Relaxed structures: amorphous SiO2/HfO2 with an oxide layer of 75% Cs and 25% La

Each slab has the added oxide between SiO2 below and HfO2 above. Learned potentials melted, quenched and relaxed it. DFT then relaxed only its middle, for up to 12 steps.

A slab (Cs6Hf24La2O102Si24), relaxed in r2SCAN:
158
Lattice="10.5 0 0 0 10.5 0 0 0 31" pbc="T T F"
O 8.882 0.385 5.377
O 0.942 1.291 5.47
O 3.593 0.827 5.604
O 0.524 9.231 5.6
O 6.196 0.616 5.689
O 0.556 6.672 5.831
Si 10.387 0.167 5.957
O 2.601 3.229 6.112
Si 7.65 1.052 6.223
Si 2.325 1.642 6.213
O 7.774 2.646 6.17
O 9.667 4.363 6.328
O 2.803 8.039 6.336
O 5.389 7.23 6.519
Si 1.197 8.036 6.452
Si 4.857 0.524 6.588
O 7.023 5.058 6.593
Si 8.195 3.984 6.949
O 4.294 5.002 6.924
Si 0.125 5.529 6.898
Si 5.708 5.776 7.181
Si 4.173 8.086 7.197
Si 2.924 4.26 7.327
O 4.696 9.592 7.289
O 10.269 0.291 7.567
O 1.544 5.079 7.558
O 7.701 0.554 7.775
O 2.305 1.253 7.816
O 4.858 1.587 7.846
O 9.619 6.216 7.992
O 0.794 8.129 8.05
O 8.339 3.732 8.546
O 8.791 8.791 8.472
Si 8.999 10.402 8.477
Si 3.509 1.893 8.723
O 3.242 3.494 8.732
O 3.883 7.493 8.69
Si 9.894 7.629 8.728
O 5.988 5.991 8.768
Si 5.249 7.157 9.657
O 0.017 2.539 9.802
Si 9.198 3.363 9.893
O 9.084 0.189 10.043
O 5.854 8.641 9.987
O 3.548 1.406 10.213
O 10.033 7.311 10.303
Cs 1.609 9.924 10.509
O 7.958 2.53 10.697
O 9.557 4.737 10.735
Cs 2.086 5.878 10.905
O 7.588 6.394 10.942
Si 8.231 1.004 11.143
O 5.053 6.499 11.157
Si 9.166 6.222 11.25
O 6.82 0.213 11.422
Si 5.97 9.325 11.488
Cs 5.301 3.032 11.896
Si 6.48 6.613 12.131
O 4.486 9.561 12.123
O 9.168 1.117 12.428
Cs 1.453 2.542 12.38
O 6.649 8.219 12.457
O 9.584 6.468 12.748
O 2.464 8.181 13.277
O 6.587 5.634 13.351
Si 3.695 9.182 13.517
O 0.189 9.829 13.62
Si 9.619 0.494 13.853
O 3.144 0.103 14.112
O 8.236 10.427 14.506
O 4.727 8.504 14.593
O 10.204 1.731 14.714
Hf 0.895 8.203 14.699
O 4.222 2.445 14.781
O 0.679 6.32 14.935
La 8.891 5.936 14.956
Si 3.697 1.065 15.327
Cs 3.764 5.42 15.578
O 9.399 8.274 15.574
Si 8.402 9.534 15.88
Cs 6.859 2.566 16
Si 5.311 9.047 16.015
O 4.876 0.131 16.072
O 6.902 8.944 16.105
O 1.986 8.755 16.246
O 7.048 5.973 16.439
O 2.583 1.229 16.547
La 0.032 1.787 16.95
O 9.666 4.202 16.877
O 8.968 0.054 16.99
O 4.671 8.089 17.207
Hf 2.771 8.557 17.99
Hf 6.675 6.454 18.217
Hf 3.201 1.33 18.507
O 4.749 2.562 18.46
O 1.939 6.858 18.461
O 1.636 2.66 18.655
Hf 9.228 4.561 18.701
O 6.972 8.5 18.74
O 7.216 4.445 18.779
O 1.66 10.136 18.841
O 4.283 10.126 18.753
O 5.005 5.604 18.94
O 9.24 2.554 19.047
O 8.716 6.573 19.023
Hf 5.505 3.838 19.669
Hf 5.416 9.023 19.898
O 9.405 10.012 19.946
O 0.275 4.838 20.122
Hf 8.479 8.194 20.223
Hf 1.622 6.449 20.325
Hf 8.552 1.299 20.422
O 3.372 8.132 20.379
Hf 1.347 3.091 20.541
O 2.82 1.43 20.577
O 2.789 4.699 20.645
Hf 0.862 10.037 20.644
O 6.972 2.708 20.741
O 0.301 8.035 20.684
O 6.94 10.17 20.711
O 6.624 7.283 20.798
O 0.096 1.458 21.031
O 4.696 3.128 21.725
O 4.669 10.001 21.808
O 4.615 6.507 22.089
O 8.234 8.372 22.325
O 8.136 1.244 22.411
Hf 3.675 1.305 22.432
O 8.009 4.842 22.405
O 2.176 6.595 22.441
O 2.148 10.015 22.404
O 2.235 3.005 22.512
Hf 3.691 4.809 22.529
Hf 3.688 8.238 22.498
Hf 6.597 3.055 22.753
Hf 6.596 6.558 22.753
Hf 6.597 10.056 22.756
O 5.707 1.306 23.378
O 10.182 3.046 23.409
O 5.708 4.806 23.371
O 10.181 6.551 23.412
O 5.706 8.306 23.38
O 10.181 10.05 23.421
Hf 9.118 1.304 24.125
Hf 9.12 4.804 24.113
Hf 9.119 8.304 24.121
O 2.759 1.302 24.299
Hf 1.432 3.051 24.346
O 2.761 4.806 24.297
Hf 1.433 6.553 24.348
O 2.763 8.304 24.309
Hf 1.433 10.05 24.351
O 7.904 3.054 24.472
O 7.902 6.548 24.468
O 7.902 10.05 24.478
O 0.393 1.304 25.195
O 0.394 4.799 25.185
O 0.392 8.298 25.193

A slab (Cs6Hf24La2O102Si24), relaxed in r2SCAN:
158
Lattice="10.5 0 0 0 10.5 0 0 0 30" pbc="T T F"
O 8.595 2.858 5.056
O 0.786 3.398 5.232
O 10.207 0.818 5.321
O 5.875 2.416 5.378
O 2.65 5.409 5.395
O 3.262 2.797 5.531
O 3.583 8.041 5.604
O 1.741 9.798 5.597
Si 10.053 2.413 5.659
O 4.184 0.282 5.817
Si 2.167 3.931 5.936
Si 7.246 3.088 5.957
O 9.866 8.601 6.015
Si 4.482 1.883 6.062
Si 0.245 10.005 6.131
O 7.181 4.684 6.24
O 5.073 6.066 6.169
Si 3.532 6.531 6.208
O 7.477 7.368 6.206
Si 3.209 9.513 6.192
Si 6.567 6.095 6.743
Si 8.673 8.107 7.039
O 10.048 2.59 7.269
O 7.49 2.323 7.367
O 2.063 4.099 7.57
O 4.572 2.184 7.651
O 2.935 6.519 7.729
O 0.291 10.341 7.721
O 3.147 9.309 7.794
O 8.343 9.506 7.833
Si 8.811 2.454 8.289
O 8.938 7.068 8.308
O 6.499 6.269 8.364
Si 2.335 5.307 8.641
Si 9.527 10.202 8.731
Si 4.248 2.94 9.086
O 9.019 1.145 9.217
O 8.726 3.724 9.248
O 3.765 4.514 9.202
Si 7.674 6.798 9.329
Si 3.532 9.469 9.35
O 4.758 10.497 9.607
O 1.307 5.763 9.749
O 5.657 2.48 9.851
O 3.104 2.211 10.043
O 7.179 8.198 9.981
O 9.879 9.32 10.008
O 3.999 8.072 10.079
O 2.217 9.935 10.205
O 7.964 5.795 10.536
Si 5.565 1.029 10.597
Si 8.546 4.256 10.771
O 6.86 0.155 11.066
Si 0.584 5.771 11.22
O 10.081 4.534 11.333
Si 7.029 9.055 11.327
O 10.314 7.178 11.421
Si 9.923 8.725 11.49
Si 3.293 2.147 11.67
Si 4.226 7.908 11.684
O 7.741 3.457 11.828
Si 2.053 10.011 11.821
O 4.708 1.354 11.952
O 4.114 6.347 12.087
O 5.734 8.443 12.128
O 8.434 8.886 12.174
O 2.203 1.076 12.286
O 3.309 3.645 12.256
O 0.558 9.559 12.305
O 1.651 5.669 12.396
O 3.151 8.932 12.418
Si 3.141 5.196 12.832
Cs 6.812 5.575 13.532
Cs 8.767 1.899 13.954
O 3.4 5.224 14.359
O 6.748 3.529 15.618
Cs 5.592 0.21 16.01
La 4.464 3.93 16.208
O 3.626 1.927 16.694
Cs 0.892 3.439 16.74
Cs 1.682 7.593 16.855
Cs 6.688 7.218 17.055
O 3.866 5.699 17.421
O 8.782 1.978 17.493
Hf 7.574 3.52 17.471
O 8.715 5.121 17.543
O 5.664 3.575 18.328
La 3.939 1.698 19.056
O 5.32 10.197 19.121
O 10.473 3.557 19.304
O 2.722 3.773 19.254
O 10.457 7.103 19.27
O 5.237 7.179 19.34
O 2.643 10.209 19.293
O 10.462 10.456 19.295
Hf 3.909 5.467 19.42
O 7.966 7.133 19.43
O 2.701 7.157 19.408
O 7.994 10.431 19.394
O 7.997 3.517 19.531
Hf 9.274 1.689 19.602
Hf 9.273 5.331 19.635
Hf 4.042 8.782 19.874
Hf 9.297 8.802 19.852
Hf 6.589 0.029 20.832
O 5.545 1.822 20.804
Hf 1.404 3.54 20.837
O 5.47 5.143 20.777
Hf 1.386 0.056 20.867
Hf 1.339 7.024 20.925
Hf 6.592 7.014 20.906
O 0.225 1.778 21.036
Hf 6.607 3.49 20.952
O 0.222 5.306 21.09
O 0.218 8.785 21.238
O 8.029 1.716 21.326
O 2.691 1.774 21.259
O 7.988 5.337 21.328
O 2.748 5.356 21.31
O 5.475 8.805 21.297
O 2.734 8.785 21.427
O 7.987 8.774 21.387
O 1.589 0.035 23.013
O 6.84 0.041 23.007
O 1.586 3.539 23.011
O 6.834 3.541 23.008
O 1.588 7.039 23.014
O 6.837 7.032 23.011
O 4.117 0.035 23.2
O 9.365 0.034 23.209
O 4.113 3.535 23.201
O 9.363 3.535 23.213
O 4.115 7.036 23.202
O 9.365 7.029 23.212
Hf 2.999 1.784 23.492
Hf 8.251 1.784 23.495
Hf 2.999 5.285 23.491
Hf 8.249 5.282 23.5
Hf 2.998 8.786 23.495
Hf 8.252 8.782 23.494
Hf 0.336 0.033 24.598
Hf 5.586 0.035 24.59
Hf 0.337 3.533 24.599
Hf 5.583 3.534 24.592
Hf 0.336 7.031 24.601
Hf 5.584 7.034 24.593
O 1.629 1.784 24.964
O 4.436 1.785 25.018
O 6.877 1.787 24.963
O 9.688 1.783 25.025
O 1.632 5.285 24.967
O 4.437 5.285 25.016
O 6.878 5.284 24.972
O 9.69 5.282 25.031
O 1.63 8.787 24.97
O 4.438 8.786 25.018
O 6.878 8.788 24.961
O 9.688 8.781 25.023

A slab (Cs6Hf24La2O102Si24), relaxed in r2SCAN:
158
Lattice="10.5 0 0 0 10.5 0 0 0 30" pbc="T T F"
O 2.804 2.815 5.131
O 8.186 3.61 5.112
O 4.209 0.537 5.342
O 5.684 2.677 5.278
O 9.304 6.249 5.369
O 7.726 0.898 5.496
O 0.268 4.088 5.452
O 0.856 7.983 5.553
Si 4.201 2.12 5.704
Si 7.235 2.443 5.787
Si 9.264 4.665 5.785
O 8.827 8.846 5.795
O 6.186 9.282 5.774
O 3.549 8.567 5.862
Si 1.425 3.113 6.022
Si 9.853 7.605 6.105
Si 4.667 9.713 6.162
Si 7.643 9.903 6.188
O 0.707 1.694 6.416
Si 2.077 8.446 6.537
O 1.689 9.894 7.142
O 4.124 2.274 7.31
O 8.797 4.752 7.34
O 7.365 2.613 7.409
O 1.978 3.761 7.408
Si 0.971 0.713 7.699
O 10.065 7.369 7.731
O 2.145 7.383 7.77
O 4.688 10.034 7.751
O 7.71 10.076 7.798
Si 2.926 2.761 8.277
Si 7.881 3.848 8.327
O 10.11 0.345 8.462
O 1.993 1.491 8.707
Si 0.854 7.152 8.734
O 6.599 4.566 8.98
Si 8.716 10.232 9.055
Si 4.798 10.034 9.353
O 8.867 3.42 9.549
O 3.493 3.643 9.466
O 0.901 5.742 9.536
O 8.622 8.739 9.702
O 4.75 1.091 9.884
O 0.846 8.3 9.886
O 6.67 6.899 10.019
O 6.168 9.439 9.976
O 3.631 9.234 10.117
O 8.242 0.729 10.251
Si 6.473 5.366 10.387
Si 7.234 8.334 10.474
Si 3.748 4.075 10.972
Si 8.902 3.824 11.115
O 5.039 5.038 11.054
Si 1.006 5.463 11.134
O 7.673 4.859 11.381
Si 4.81 1.38 11.484
O 2.426 4.803 11.55
Si 0.801 8.378 11.512
O 10.33 4.437 11.558
Si 7.883 1.178 11.768
Si 3.652 9.138 11.786
O 6.343 1.656 11.901
O 4 2.749 11.87
O 0.808 6.807 11.999
O 7.544 8.307 12.043
O 8.766 2.523 12.057
O 2.041 9.181 12.138
O 10.027 9.151 12.062
O 4.137 0.17 12.289
O 4.439 7.979 12.433
O 8.212 0.149 12.945
Si 8.67 9.051 12.99
Cs 1.071 1.651 13.521
Cs 4.241 5.784 14.107
O 8.874 8.383 14.375
Cs 9.896 5.659 14.954
Cs 5.471 2.485 15.323
O 2.431 3.309 15.725
O 1.976 6.248 15.742
Cs 2.257 9.011 15.793
O 0.517 0.902 16.287
Cs 6.848 8.016 16.358
O 4.443 4.739 16.947
O 6.689 0.289 17.035
O 3.622 0.937 17.087
Hf 1.923 2.013 17.137
Hf 2.373 4.97 17.069
O 0.575 3.699 17.477
La 9.5 0.523 17.959
Hf 5.268 0.603 18.227
O 0.555 9.13 18.36
O 4.373 9.203 18.525
O 5.809 2.555 18.644
O 3.01 3.243 18.579
O 0.782 5.996 18.635
O 8.439 9 18.698
O 8.668 2.671 18.771
O 8.742 5.925 18.782
O 6.014 6.025 18.805
O 3.33 6.069 18.811
Hf 4.822 4.288 18.912
Hf 9.975 4.28 19.067
O 1.157 1.393 19.17
Hf 10.04 7.617 19.174
Hf 4.752 7.504 19.374
O 6.327 0.497 20.034
La 2.151 9.655 20.044
Hf 7.348 2.434 20.272
Hf 2.311 2.59 20.375
Hf 7.41 5.92 20.374
Hf 2.04 5.961 20.409
O 0.939 4.167 20.469
O 6.29 4.194 20.492
Hf 7.58 9.484 20.457
O 0.92 7.641 20.606
O 6.297 7.842 20.559
O 8.754 0.689 20.799
O 3.445 0.951 20.783
O 3.566 4.301 20.808
O 8.761 4.267 20.84
O 3.495 7.617 20.865
O 8.811 7.668 20.867
O 2.341 2.488 22.5
O 7.592 2.496 22.503
O 2.347 5.994 22.499
O 7.595 5.993 22.504
O 2.345 9.499 22.503
O 7.596 9.493 22.503
O 4.87 2.491 22.697
O 10.12 2.494 22.699
O 4.873 5.994 22.7
O 10.123 5.992 22.693
O 4.875 9.494 22.694
O 10.122 9.493 22.701
Hf 3.756 0.742 22.987
Hf 9.008 0.743 22.987
Hf 3.759 4.242 22.983
Hf 9.006 4.243 22.987
Hf 3.76 7.744 22.985
Hf 9.008 7.742 22.987
Hf 1.094 2.491 24.086
Hf 6.341 2.492 24.087
Hf 1.095 5.991 24.082
Hf 6.345 5.992 24.09
Hf 1.094 9.492 24.088
Hf 6.343 9.493 24.087
O 2.387 0.744 24.462
O 5.194 0.742 24.513
O 7.635 0.745 24.458
O 10.445 0.743 24.514
O 2.389 4.242 24.453
O 5.196 4.242 24.512
O 7.638 4.244 24.462
O 10.447 4.245 24.512
O 2.389 7.744 24.454
O 5.197 7.746 24.515
O 7.639 7.742 24.46
O 10.447 7.74 24.513

A slab (Cs6Hf24La2O102Si24), relaxed in r2SCAN:
158
Lattice="10.5 0 0 0 10.5 0 0 0 30" pbc="T T F"
O 7.322 1.73 5.148
O 6.641 9.567 5.228
O 9.236 10.458 5.257
O 7.495 7.1 5.414
O 0.609 8.67 5.373
O 7.77 4.581 5.466
O 1.306 0.767 5.617
Si 7.697 0.242 5.701
O 10.034 6.24 5.68
O 4.83 7.526 5.816
O 2.22 6.694 5.874
Si 0.179 10.134 5.912
Si 6.352 8.117 5.96
O 3.028 2.708 6.087
Si 7.357 3.101 6.055
Si 8.454 5.959 6.056
O 4.219 4.967 6.176
Si 0.727 7.261 6.174
Si 3.73 6.478 6.44
O 5.844 3.1 6.672
Si 1.938 1.7 6.789
Si 4.263 3.494 6.843
O 8.655 2.882 6.983
O 7.672 0.173 7.335
O 6.643 8.289 7.543
O 0.143 10.117 7.542
O 0.671 2.4 7.59
O 8.443 6.073 7.69
O 0.541 7.594 7.774
O 2.887 0.908 7.875
O 3.634 6.554 8.038
Si 9.725 2.888 8.171
Si 7.491 9.409 8.344
O 3.903 3.24 8.435
Si 0.024 8.908 8.622
O 10.012 4.357 8.806
O 8.914 8.843 8.902
Si 8.623 5.23 9.034
O 4.4 8.873 8.972
Si 3.451 1.823 9.101
O 7.232 4.353 9.292
O 9.366 1.871 9.404
Si 4.279 7.273 9.353
O 5.707 6.572 9.685
O 6.716 9.886 9.67
O 4.663 0.981 9.76
Si 5.128 9.944 9.942
O 0.819 9.027 9.986
O 2.377 2.151 10.242
Si 6.709 5.489 10.427
O 8.317 6.156 10.355
O 3.435 7.324 10.757
Si 9.554 1.847 11.021
O 0.475 0.678 11.392
O 0.171 3.005 11.456
O 4.906 9.449 11.465
Si 0.94 9.566 11.496
Si 1.535 2.088 11.625
O 6.252 5.053 11.846
O 8.325 1.64 11.914
Si 3.699 8.414 11.996
O 2.466 9.532 11.951
Cs 7.456 8.425 12.341
O 0.068 8.725 12.52
Cs 5.49 2.385 12.723
O 2.352 2.151 12.933
Cs 8.776 4.477 13.417
O 4.008 7.833 13.405
Cs 2.402 5.046 13.91
Si 10.118 8.72 14.133
O 9.425 7.263 14.327
O 9.214 10.041 14.333
Cs 3.368 0.124 15.022
O 0.761 8.812 15.307
O 4.653 3.449 15.527
Cs 5.543 6.424 15.765
O 10.358 4.365 16.002
La 9.889 0.194 16.411
La 10.094 6.844 16.518
Si 3.702 3.454 16.784
O 2.637 2.189 16.858
O 8.633 2.316 16.904
O 8.136 5.129 16.947
Si 9.199 3.856 16.969
O 3.019 4.963 16.963
O 8.677 8.822 16.966
O 4.282 3.239 18.384
O 1.34 0.007 18.454
O 1.34 7.197 18.457
O 6.708 0.134 18.583
O 9.519 3.899 18.616
O 6.684 7.123 18.599
O 3.877 -0.001 18.667
O 9.199 0.21 18.702
O 9.197 7.023 18.743
O 3.884 7.256 18.655
O 6.883 3.608 18.814
Hf 7.889 8.867 18.841
Hf 2.611 1.759 18.872
Hf 2.578 5.524 18.873
Hf 7.828 1.813 18.987
O 1.733 3.651 18.951
Hf 7.821 5.425 19.057
Hf 2.607 8.882 19.053
Hf 0.017 0.109 20.203
Hf 5.273 0.1 20.156
Hf 5.297 3.567 20.16
Hf 0.005 7.143 20.239
Hf 5.269 7.145 20.157
Hf 0.179 3.652 20.261
O 1.131 1.769 20.372
O 1.139 5.503 20.43
O 6.352 8.874 20.373
O 6.379 1.81 20.462
O 3.846 5.292 20.475
O 6.328 5.399 20.46
O 1.161 8.872 20.463
O 3.85 1.891 20.586
O 9.108 1.95 20.596
O 9.095 8.884 20.578
O 9.103 5.357 20.689
O 3.825 8.87 20.67
O 4.982 0.122 22.299
O 10.232 0.122 22.309
O 4.979 3.625 22.299
O 10.231 3.62 22.306
O 4.981 7.122 22.297
O 10.233 7.126 22.305
O 2.454 0.126 22.492
O 7.707 0.123 22.499
O 2.45 3.623 22.491
O 7.705 3.624 22.499
O 2.455 7.124 22.499
O 7.703 7.126 22.494
Hf 3.57 1.875 22.778
Hf 8.822 1.874 22.791
Hf 3.568 5.373 22.781
Hf 8.818 5.376 22.784
Hf 3.571 8.875 22.779
Hf 8.822 8.874 22.79
Hf 0.989 0.123 23.89
Hf 6.234 0.122 23.885
Hf 0.984 3.622 23.889
Hf 6.231 3.623 23.885
Hf 0.984 7.123 23.89
Hf 6.231 7.123 23.884
O 2.134 1.874 24.308
O 4.938 1.876 24.252
O 7.379 1.873 24.312
O 10.19 1.875 24.267
O 2.128 5.37 24.309
O 4.934 5.374 24.256
O 7.376 5.376 24.308
O 10.186 5.378 24.257
O 2.135 8.877 24.308
O 4.938 8.874 24.253
O 7.38 8.871 24.312
O 10.192 8.873 24.265

A slab (Cs6Hf24La2O102Si24), relaxed in r2SCAN:
158
Lattice="10.5 0 0 0 10.5 0 0 0 30" pbc="T T F"
O 2.17 0.05 5.143
O 9.89 1.242 5.102
O 4.675 0.869 5.168
O 7.197 1.579 5.345
O 4.207 8.718 5.505
O 5.341 3.475 5.623
Si 0.76 0.581 5.796
Si 3.661 10.243 5.773
Si 5.706 1.906 5.888
O 4.379 6.017 5.882
O 2.787 3.875 5.985
Si 8.631 1.666 6.096
Si 4.265 4.461 6.337
Si 4.683 7.5 6.495
O 0.191 9.733 6.502
O 1.183 1.843 6.721
O 8.65 3.185 6.685
O 0.354 4.46 6.653
O 6.298 7.531 6.757
Si 1.56 3.396 6.932
O 8.454 5.859 7.06
O 8.646 0.603 7.338
Si 9.352 4.511 7.288
O 3.704 10.429 7.398
O 5.608 1.663 7.505
Si 7.62 7.162 7.644
O 8.622 8.437 7.641
Si 9.533 9.768 7.645
O 3.813 7.754 7.851
O 4.452 4.374 7.962
Si 4.726 0.668 8.428
O 2.054 3.38 8.477
O 9.582 4.357 8.885
O 10.303 10.071 9.011
Si 3.264 4.265 9.111
O 7.195 6.846 9.19
O 2.926 5.795 9.428
Si 3.52 7.299 9.371
O 5.686 10.273 9.366
O 3.75 1.34 9.463
O 0.006 6.782 9.868
O 2.325 8.148 10.05
Si 10.068 5.222 10.154
O 4.858 7.418 10.237
Si 0.15 0.089 10.493
O 1.398 1.159 10.493
O 3.364 3.485 10.535
Si 2.838 1.904 10.621
Si 6.448 7.349 10.561
Si 0.969 7.718 10.837
O 0.83 4.51 10.919
O 6.984 8.83 10.977
Si 6.074 10.178 10.966
O 9.459 0.919 11.146
O 8.872 5.207 11.239
O 0.306 9.139 11.265
O 6.881 0.993 11.452
O 6.606 6.412 11.842
O 4.803 9.975 11.945
O 3.337 1.596 12.127
Si 8.297 1.276 12.25
O 1.193 6.768 12.174
Si 1.187 5.107 12.417
O 8.404 2.915 12.454
Si 8.854 4.438 12.668
Si 3.646 0.134 12.921
O 2.352 9.78 13.067
O 2.457 4.589 13.177
O 10.362 4.644 13.3
Si 6.622 6.221 13.495
O 8.528 0.537 13.601
La 4.416 3.356 13.647
O 7.901 5.171 13.728
O 5.314 5.384 13.883
Cs 0.693 1.643 14.042
Cs 9.511 8.522 13.961
O 4.241 0.758 14.304
Cs 3.397 7.535 14.303
O 6.865 7.514 14.356
O 4.015 3.031 15.735
Hf 3.926 1.136 16.352
O 3.051 9.711 16.42
O 5.952 1.068 16.578
O 1.849 1.848 16.762
Cs 6.327 8.639 16.848
Cs 8.503 5.512 17.008
Cs 2.84 5.073 17.25
O 9.122 1.289 17.353
Hf 7.226 1.648 17.882
Hf 0.421 1.81 17.99
O 6.762 3.53 18.21
Hf 2.72 9.252 18.28
O 4.004 0.536 18.489
O 1.368 7.788 18.568
O 4.126 7.881 18.61
O 0.105 3.541 18.91
O 0.937 0.221 19.062
O 6.667 0.225 19.224
O 4.385 3.778 19.392
O 9.456 7.147 19.615
O 6.431 6.879 19.7
O 8.077 2.349 20.073
Hf 6.353 3.681 20.162
Hf 4.915 0.252 20.263
Hf 0.833 7.172 20.329
Hf 4.608 7.206 20.406
O 3.049 9.623 20.376
O 2.717 6.036 20.462
La 8.813 10.479 20.476
Hf 9.595 3.618 20.667
O 7.942 4.848 20.758
Hf 1.702 0.423 20.933
O 2.704 2.088 20.866
Hf 3.324 4.082 20.915
Hf 8.006 6.974 20.887
O 0.027 1.801 21.242
O 5.534 1.994 21.157
O 0.191 5.321 21.223
O 5.274 8.935 21.21
O 0.473 8.995 21.237
O 5.166 5.219 21.272
O 7.869 8.842 21.345
O 9.292 0.148 22.856
O 4.042 0.151 22.863
O 4.051 3.644 22.862
O 9.302 3.638 22.858
O 9.296 7.148 22.858
O 4.044 7.153 22.866
O 1.329 3.645 23.05
O 6.579 3.646 23.05
O 1.32 0.149 23.057
O 6.57 0.147 23.058
O 1.322 7.147 23.057
O 6.571 7.149 23.059
Hf 0.208 1.897 23.342
Hf 5.458 1.898 23.345
Hf 0.213 5.393 23.341
Hf 5.462 5.395 23.346
Hf 0.207 8.898 23.343
Hf 5.455 8.899 23.351
Hf 2.791 0.149 24.447
Hf 8.043 0.146 24.443
Hf 2.795 3.646 24.444
Hf 8.046 3.643 24.441
Hf 2.793 7.148 24.448
Hf 8.046 7.146 24.443
O 4.086 1.898 24.819
O 9.336 1.892 24.816
O 4.09 5.397 24.815
O 9.341 5.392 24.809
O 4.085 8.903 24.823
O 9.336 8.898 24.813
O 1.644 1.901 24.872
O 6.896 1.899 24.871
O 1.649 5.395 24.87
O 6.901 5.394 24.871
O 1.644 8.898 24.87
O 6.896 8.897 24.873

A slab (Cs6Hf24La2O102Si24), relaxed in r2SCAN:
158
Lattice="10.5 0 0 0 10.5 0 0 0 30" pbc="T T F"
O 2.688 8.373 5.001
O 5.634 8.903 5.041
O 8.114 7.74 5.098
O 8.917 5.226 5.334
O 0.233 7.231 5.323
O 9.83 2.774 5.546
O 7.098 3.295 5.75
O 2.514 5.866 5.671
Si 4.132 8.754 5.703
O 1.936 1.716 5.822
Si 9.237 6.753 5.761
Si 1.753 7.309 5.849
Si 7.04 8.724 5.845
O 4.581 2.198 6.011
Si 8.638 3.799 6.047
O 4.945 4.82 5.992
O 7.721 10.191 6.064
O 3.812 10.216 6.311
O 10.269 0.332 6.418
Si 0.407 1.832 6.373
Si 5.612 3.394 6.415
Si 3.354 1.25 6.523
Si 3.883 5.871 6.566
O 4.424 7.41 6.591
Si 8.854 0.055 7.177
O 9.16 6.843 7.384
O 6.888 8.104 7.367
O 1.863 7.658 7.468
O 8.757 3.938 7.674
O 0.353 2.418 7.911
O 8.46 1.379 8.027
O 5.71 3.415 8.019
O 3.043 1.366 8.091
O 3.432 5.638 8.121
Si 8.254 7.881 8.239
O 9.001 9.326 8.222
Si 9.342 2.672 8.505
Si 2.546 6.866 8.746
Si 5.706 3.131 9.588
O 3.39 7.952 9.586
Si 3.104 1.746 9.67
O 1.367 6.341 9.722
O 7.965 7.3 9.705
O 4.124 2.994 9.973
O 9.639 3.05 10.038
O 6.378 1.756 10.193
O 1.657 2.188 10.232
O 6.666 4.283 10.234
O 3.558 0.446 10.502
O 5.567 7.29 10.765
Si 0.517 3.052 10.952
Si 4.03 7.594 11.042
Cs 10.294 9.539 11.088
Si 7.142 7.368 11.163
Si 1.516 6.079 11.35
O 1.118 4.461 11.454
O 3.177 6.294 11.603
Si 6.447 1.624 11.83
Si 7.149 4.352 11.8
O 7.704 8.534 12.027
O 3.889 8.856 12.048
Si 3.865 0.006 12.06
O 7.236 5.931 12.065
O 7.979 1.293 12.277
O 0.033 2.188 12.253
O 0.714 7.001 12.328
O 5.401 0.557 12.377
O 6.13 3.17 12.425
O 8.554 3.839 12.484
Si 9.054 2.342 12.919
O 2.868 0.525 13.146
Cs 2.927 3.319 13.729
Cs 8.951 7.192 14.246
O 9.2 2.02 14.477
Cs 2.04 8.778 14.711
Si 10.285 1.924 15.709
O 0.744 3.2 15.724
O 0.46 0.47 15.927
O 9.408 6.278 17.009
O 9.429 1.972 17.128
Cs 4.689 1.408 17.232
La 10.226 4.265 17.687
O 9.087 9.162 17.694
Hf 10.266 0.21 17.918
O 1.329 5.999 18.14
O 1.214 9.195 18.089
Cs 6.597 5.758 18.156
Hf 10.362 7.538 18.205
O 6.473 3.077 18.364
O 8.858 0.677 19.592
O 0.905 0.831 19.556
O 6.142 0.574 19.686
O 0.938 3.897 19.735
O 8.784 3.85 19.678
O 8.981 7.326 19.669
La 7.509 9.204 19.725
Hf 7.365 2.298 19.834
O 3.447 7.58 19.774
O 3.393 0.593 19.862
O 3.447 4.021 19.867
Hf 2.069 5.744 20.025
O 0.965 7.564 20.061
Hf 2.11 9.325 20.082
Hf 2.132 2.331 20.351
O 5.718 5.857 20.942
Hf 4.838 0.516 21.277
O 5.892 2.534 21.259
O 5.788 9.103 21.273
Hf 9.965 0.627 21.394
Hf 9.86 4.047 21.359
Hf 4.742 4.176 21.414
Hf 4.609 7.489 21.415
O 0.667 5.66 21.494
Hf 9.947 7.395 21.46
O 0.685 9.516 21.454
O 0.671 2.291 21.709
O 8.596 2.26 21.822
O 3.34 9.319 21.815
O 8.674 9.289 21.769
O 3.426 2.275 21.883
O 3.307 5.802 21.864
O 8.714 5.774 21.911
O 4.524 0.54 23.507
O 9.773 0.542 23.506
O 4.519 4.05 23.504
O 9.77 4.042 23.507
O 4.525 7.542 23.504
O 9.774 7.545 23.504
O 1.998 0.544 23.702
O 7.248 0.542 23.698
O 1.994 4.043 23.702
O 7.244 4.043 23.701
O 2 7.545 23.696
O 7.249 7.544 23.703
Hf 3.11 2.294 23.991
Hf 8.362 2.293 23.99
Hf 3.113 5.794 23.988
Hf 8.361 5.793 23.99
Hf 3.117 9.294 23.99
Hf 8.366 9.293 23.991
Hf 0.528 0.541 25.09
Hf 5.781 0.541 25.088
Hf 0.524 4.042 25.09
Hf 5.774 4.043 25.088
Hf 0.531 7.543 25.086
Hf 5.778 7.543 25.09
O 1.674 2.292 25.517
O 4.484 2.299 25.459
O 6.924 2.292 25.513
O 9.733 2.294 25.463
O 1.675 5.794 25.511
O 4.481 5.796 25.465
O 6.923 5.792 25.515
O 9.734 5.796 25.461
O 1.681 9.292 25.513
O 4.489 9.293 25.464
O 6.93 9.295 25.516
O 9.74 9.295 25.464
